TiMo5Al2 (P-4m2)

The starting structure is a guess, made by putting other elements into another crystal's structure, and relaxing or resizing it with learned potentials.

How was it computed?
The geometry is from r2SCAN (500 eV cutoff) under symmetry constraints. Single-point runs followed with the hybrid HSE12s. Values from PBEsol and the machine-learned potential MACE-MPA-0 follow a separate relaxation.

Computing times, on virtual CPUs of a shared Intel Xeon server
Method | k-points | One run
r2SCAN | 8×8×8 | 99 s on 2 CPUs
PBEsol | 8×8×8 | 89 s on 2 CPUs
r2SCAN+SOC | 8×8×8 | 5.7 min on 2 CPUs
HSE12s | 8×8×8 | 4 min on 8 CPUs
HSE06 | 8×8×8 | 2.3 min on 8 CPUs
MACE-MPA-0 | n/a | under 1 s on 1 CPU
One run is the wall time to compute the 8-atom cell from scratch, at fixed geometry with those k-points, plus any analysis of its bands, orbitals and charges, which differs between methods.

HSE12s tends to make a metal's bands too wide and its moments too large, so a GGA is often nearer to measurement. HSE12s is a refit of the screened hybrid HSE06, with more exact exchange of half the range. The density of states is a broadened average over interpolated bands, and can be 20% or more from the value at the Fermi level itself.

Where are the atoms?
data_TiMo5Al2
_symmetry_space_group_name_H-M 'P-4m2'
_symmetry_Int_Tables_number 115
_cell_length_a 4.975
_cell_length_b 4.975
_cell_length_c 4.93
_cell_angle_alpha 90
_cell_angle_beta 90
_cell_angle_gamma 90
loop_
_atom_site_label
_atom_site_fract_x
_atom_site_fract_y
_atom_site_fract_z
Al1 0 0.5 0.2481
Ti1 0 0 0
Mo1 0 0 0.5
Mo2 0.5 0.25 0.2527

What does the calculation predict?
Method | Formation energy (eV/atom) | Bulk modulus (GPa) | Density of states within 0.4 eV of E_F (states/eV per atom) | Shear modulus (GPa)
r2SCAN | −0.287 | n/a | 0.60 | n/a
PBEsol | −0.268 | 218 | 0.65 | 115
MACE-MPA-0 | −0.295 | 231 | n/a | 105
HSE12s | n/a | n/a | 0.45 | n/a

What is known of its stability?
At 0 K, PBEsol finds no imaginary vibration at the zone centre.